Relaxed structures: I4/mmm Ca4As2O(001) on F-43m CuI(110)

6 cells of Ca4As2O(001) on 5 of CuI(110), with [2-10] along [1-11]; the film is strained by +4.4% and −1.5% in the plane and −0.4% along its normal. The learned potential PET-MAD placed the film on the substrate, for up to three pairs of terminations. DFT then relaxed up to 6 Å on each side of the interface, with the rest of the substrate held and the rest of the film rigid, and the same atoms of each slab alone.

The interface (36 As, 72 Ca, 45 Cu, 45 I and 18 O atoms), relaxed in r2SCAN+rVV10:
216
Lattice="-8.4643 5.9851 0 -4.2321 -11.9703 0 0 0 53.76" pbc="T T F"
I -10.597 -4.554 6.905
I -6.365 -4.554 6.905
I -2.132 -4.554 6.905
I -6.365 1.431 6.905
I -2.132 1.431 6.905
Cu -4.25 -11.303 8.096
Cu -8.482 -5.318 8.096
Cu -4.25 -5.318 8.096
Cu -8.482 0.667 8.096
Cu -4.25 0.667 8.096
Cu -6.327 -9.253 9.088
Cu -10.559 -3.268 9.088
Cu -6.327 -3.268 9.088
Cu -2.095 -3.268 9.088
Cu -6.327 2.718 9.088
I -8.451 -7.624 9.22
I -4.219 -7.624 9.22
I -8.451 -1.639 9.22
I -4.219 -1.639 9.22
I -8.451 4.346 9.22
Cu -8.458 -6.029 11.221
Cu -4.226 -6.029 11.221
Cu -8.458 -0.044 11.221
Cu -4.226 -0.044 11.221
Cu -8.458 5.941 11.221
I -10.576 -4.537 11.343
I -6.344 -4.537 11.343
I -2.112 -4.537 11.343
I -6.344 1.448 11.343
I -2.112 1.448 11.343
Cu -6.348 -8.978 13.417
I -8.464 -7.481 13.417
I -4.232 -7.481 13.417
Cu -10.58 -2.993 13.417
Cu -6.348 -2.993 13.417
Cu -2.116 -2.993 13.417
I -8.464 -1.496 13.417
I -4.232 -1.496 13.417
Cu -6.348 2.993 13.417
I -8.464 4.489 13.417
Cu -8.464 -5.985 15.533
Cu -4.232 -5.985 15.533
I -10.58 -4.489 15.533
I -6.348 -4.489 15.533
I -2.116 -4.489 15.533
Cu -8.464 0 15.533
Cu -4.232 0 15.533
Cu 0 0 15.533
I -6.348 1.496 15.533
I -2.116 1.496 15.533
Cu -6.348 -8.978 17.649
I -8.464 -7.481 17.649
I -4.232 -7.481 17.649
Cu -10.58 -2.993 17.649
Cu -6.348 -2.993 17.649
Cu -2.116 -2.993 17.649
I -8.464 -1.496 17.649
I -4.232 -1.496 17.649
Cu -6.348 2.993 17.649
I -8.464 4.489 17.649
I -10.62 -4.589 19.653
I -6.292 -4.522 19.728
I -2.136 -4.493 19.73
Cu -8.472 0.023 19.744
I -6.321 1.443 19.684
I -2.122 1.432 19.699
Cu -0.057 -0.122 19.849
Cu -4.182 -6.086 19.875
Cu -8.436 -6.024 19.855
Cu -4.229 -0.083 19.866
Cu -10.396 -2.985 21.629
Cu -6.325 -8.935 21.71
Cu -6.391 2.99 21.723
Cu -2.13 -2.918 21.799
I -8.476 -7.565 21.921
Cu -8.381 -4.513 21.889
Cu -6.397 -2.953 21.872
I -8.427 -1.384 21.881
I -4.155 -7.603 22.01
I -8.452 4.46 21.971
I -4.255 -1.453 22.111
I -6.35 -4.827 23.722
I -2.449 -4.602 23.737
I -1.893 1.31 23.707
I -10.221 -4.376 23.839
I -6.491 1.37 23.772
Cu -4.727 -6.931 24.61
Cu -3.424 -0.784 24.642
Cu -8.691 1.168 24.968
Cu -4.037 -10.739 25.14
Ca -4.447 -3.799 26.122
Ca -8.348 -5.83 26.245
Ca -10.255 -1.984 26.483
Ca -8.055 3.936 26.534
Ca -6.546 -9.796 26.592
Ca -6.247 0.044 26.583
As -5.097 -6.937 26.902
As -3.202 -1.007 26.936
As -7.3 -2.935 27.065
As -5.119 3.14 27.087
As -11.464 -5.006 27.158
As -9.238 0.987 27.179
O -6.237 -9.92 29.007
Ca -3.035 -5.922 29.027
Ca -2.002 -2.964 29.037
O -10.442 -1.95 29.026
Ca -0.925 0.044 29.045
O -8.331 4.033 29.005
Ca -4.089 -8.932 29.064
Ca -7.302 -7.9 29.14
Ca -10.407 -6.928 29.146
Ca -6.21 -4.924 29.108
Ca -9.345 -3.936 29.121
Ca -5.173 -1.98 29.125
Ca -4.124 1.056 29.144
Ca -8.303 -0.968 29.174
O -6.187 0.046 29.157
Ca -7.244 2.048 29.176
O -8.308 -5.916 29.266
O -4.098 -3.953 29.262
As -5.149 -6.933 31.18
As -11.498 -4.938 31.18
As -7.266 -2.943 31.18
As -3.033 -0.948 31.18
As -9.382 1.047 31.18
As -5.149 3.042 31.18
Ca -6.208 -9.926 31.711
Ca -8.324 -5.936 31.711
Ca -4.092 -3.941 31.711
Ca -10.44 -1.946 31.711
Ca -6.208 0.049 31.711
Ca -8.324 4.039 31.711
Ca -5.15 -6.933 34.122
Ca -11.498 -4.938 34.122
Ca -7.266 -2.943 34.122
Ca -3.034 -0.948 34.122
Ca -9.382 1.047 34.122
Ca -5.15 3.042 34.122
As -6.208 -9.926 34.654
As -8.325 -5.936 34.654
As -4.092 -3.941 34.654
As -10.441 -1.946 34.654
As -6.208 0.049 34.654
As -8.325 4.039 34.654
Ca -4.093 -8.928 36.739
Ca -7.266 -7.93 36.74
Ca -10.441 -6.933 36.739
O -5.15 -6.933 36.738
Ca -3.034 -5.936 36.74
O -11.498 -4.938 36.738
Ca -6.209 -4.938 36.739
Ca -9.382 -3.94 36.74
O -7.266 -2.943 36.738
Ca -1.977 -2.943 36.739
Ca -5.15 -1.945 36.74
Ca -8.325 -0.948 36.739
O -3.034 -0.948 36.738
Ca -0.918 0.05 36.74
O -9.382 1.048 36.738
Ca -4.093 1.047 36.739
Ca -7.266 2.045 36.74
O -5.15 3.042 36.738
As -6.207 -9.926 38.826
As -8.324 -5.936 38.826
As -4.091 -3.941 38.826
As -10.44 -1.946 38.826
As -6.207 0.05 38.826
As -8.323 4.04 38.826
Ca -5.15 -6.934 39.357
Ca -11.498 -4.939 39.357
Ca -7.266 -2.944 39.357
Ca -3.034 -0.949 39.357
Ca -9.382 1.046 39.357
Ca -5.15 3.041 39.357
Ca -6.208 -9.926 41.768
Ca -8.324 -5.936 41.768
Ca -4.092 -3.94 41.768
Ca -10.44 -1.945 41.768
Ca -6.208 0.05 41.768
Ca -8.324 4.04 41.768
As -5.151 -6.933 42.3
As -11.499 -4.938 42.3
As -7.266 -2.943 42.3
As -3.034 -0.948 42.3
As -9.383 1.047 42.3
As -5.151 3.042 42.3
O -6.209 -9.927 44.425
Ca -4.093 -8.93 44.387
Ca -7.269 -7.932 44.371
Ca -10.441 -6.935 44.387
O -8.325 -5.937 44.425
Ca -3.037 -5.937 44.371
Ca -6.209 -4.94 44.387
Ca -9.385 -3.942 44.371
O -4.093 -3.942 44.425
Ca -1.977 -2.945 44.387
O -10.441 -1.947 44.425
Ca -5.153 -1.947 44.371
Ca -8.325 -0.949 44.387
O -6.209 0.048 44.425
Ca -0.921 0.048 44.371
Ca -4.093 1.046 44.387
Ca -7.269 2.043 44.371
O -8.325 4.038 44.425
As -5.152 -6.937 46.474
As -11.5 -4.942 46.474
As -7.268 -2.947 46.474
As -3.036 -0.952 46.474
As -9.384 1.043 46.474
As -5.152 3.038 46.474
Ca -6.207 -9.923 46.871
Ca -8.323 -5.933 46.871
Ca -4.091 -3.938 46.871
Ca -10.439 -1.943 46.871
Ca -6.207 0.053 46.871
Ca -8.323 4.043 46.871

The strained slab of I4/mmm Ca4As2O(001) alone (36 As, 72 Ca and 18 O atoms), relaxed in r2SCAN+rVV10:
126
Lattice="-8.4643 5.9851 0 -4.2321 -11.9703 0 0 0 33.6" pbc="T T F"
Ca -6.218 -9.918 6.666
Ca -8.29 -5.941 6.663
Ca -4.094 -3.936 6.665
Ca -10.432 -1.945 6.662
Ca -6.198 0.05 6.664
Ca -8.331 4.047 6.661
As -5.152 -6.932 7.061
As -11.495 -4.94 7.06
As -7.258 -2.949 7.061
As -3.031 -0.954 7.062
As -9.378 1.043 7.061
As -5.137 3.034 7.06
O -6.204 -9.928 9.104
Ca -4.086 -8.929 9.144
Ca -10.433 -6.933 9.14
O -8.316 -5.938 9.104
O -4.086 -3.943 9.109
Ca -1.969 -2.945 9.147
O -10.434 -1.948 9.097
Ca -8.317 -0.95 9.147
O -6.202 0.049 9.102
O -8.319 4.038 9.099
Ca -7.262 -7.933 9.177
Ca -3.026 -5.936 9.166
Ca -6.201 -4.941 9.155
Ca -9.377 -3.943 9.162
Ca -5.146 -1.948 9.169
Ca -0.911 0.05 9.167
Ca -4.086 1.043 9.151
Ca -7.259 2.046 9.164
As -5.143 -6.933 11.248
As -11.491 -4.939 11.248
As -7.259 -2.943 11.248
As -3.027 -0.948 11.248
As -9.375 1.047 11.248
As -5.143 3.042 11.248
Ca -6.202 -9.927 11.779
Ca -8.318 -5.937 11.779
Ca -4.086 -3.941 11.779
Ca -10.434 -1.946 11.779
Ca -6.202 0.049 11.779
Ca -8.318 4.039 11.779
Ca -5.144 -6.933 14.19
Ca -11.492 -4.938 14.19
Ca -7.26 -2.943 14.19
Ca -3.027 -0.948 14.19
Ca -9.376 1.047 14.19
Ca -5.144 3.042 14.19
As -6.202 -9.926 14.722
As -8.318 -5.936 14.722
As -4.086 -3.941 14.722
As -10.434 -1.946 14.722
As -6.202 0.049 14.722
As -8.318 4.039 14.722
Ca -4.086 -8.928 16.807
Ca -7.26 -7.931 16.808
Ca -10.434 -6.933 16.807
O -5.144 -6.933 16.806
Ca -3.028 -5.936 16.808
O -11.492 -4.938 16.806
Ca -6.202 -4.938 16.807
Ca -9.376 -3.941 16.808
O -7.26 -2.943 16.806
Ca -1.97 -2.943 16.807
Ca -5.144 -1.946 16.808
Ca -8.318 -0.948 16.807
O -3.028 -0.948 16.806
Ca -0.911 0.049 16.808
O -9.376 1.047 16.806
Ca -4.086 1.047 16.807
Ca -7.26 2.044 16.808
O -5.144 3.042 16.806
As -6.201 -9.926 18.894
As -8.317 -5.936 18.894
As -4.085 -3.941 18.894
As -10.433 -1.946 18.894
As -6.201 0.049 18.894
As -8.317 4.039 18.894
Ca -5.144 -6.934 19.425
Ca -11.492 -4.939 19.425
Ca -7.26 -2.944 19.425
Ca -3.028 -0.949 19.425
Ca -9.376 1.046 19.425
Ca -5.144 3.041 19.425
Ca -6.202 -9.926 21.835
Ca -8.318 -5.936 21.835
Ca -4.085 -3.941 21.835
Ca -10.434 -1.946 21.835
Ca -6.202 0.049 21.835
Ca -8.318 4.039 21.835
As -5.144 -6.934 22.368
As -11.492 -4.939 22.368
As -7.26 -2.944 22.368
As -3.028 -0.948 22.368
As -9.376 1.047 22.368
As -5.144 3.042 22.368
Ca -7.263 -7.932 24.439
Ca -3.031 -5.937 24.439
Ca -9.379 -3.942 24.439
Ca -5.147 -1.947 24.439
Ca -0.915 0.048 24.439
Ca -7.263 2.043 24.439
O -6.202 -9.927 24.493
Ca -4.086 -8.93 24.455
Ca -10.434 -6.935 24.455
O -8.319 -5.937 24.493
Ca -6.202 -4.94 24.455
O -4.086 -3.942 24.493
Ca -1.97 -2.945 24.455
O -10.435 -1.947 24.493
Ca -8.318 -0.95 24.455
O -6.202 0.048 24.493
Ca -4.086 1.045 24.455
O -8.319 4.038 24.493
As -5.146 -6.937 26.542
As -11.494 -4.942 26.542
As -7.262 -2.947 26.542
As -3.03 -0.952 26.542
As -9.378 1.043 26.542
As -5.146 3.038 26.542
Ca -6.201 -9.923 26.939
Ca -8.317 -5.933 26.939
Ca -4.085 -3.938 26.939
Ca -10.433 -1.943 26.939
Ca -6.201 0.052 26.939
Ca -8.317 4.042 26.939
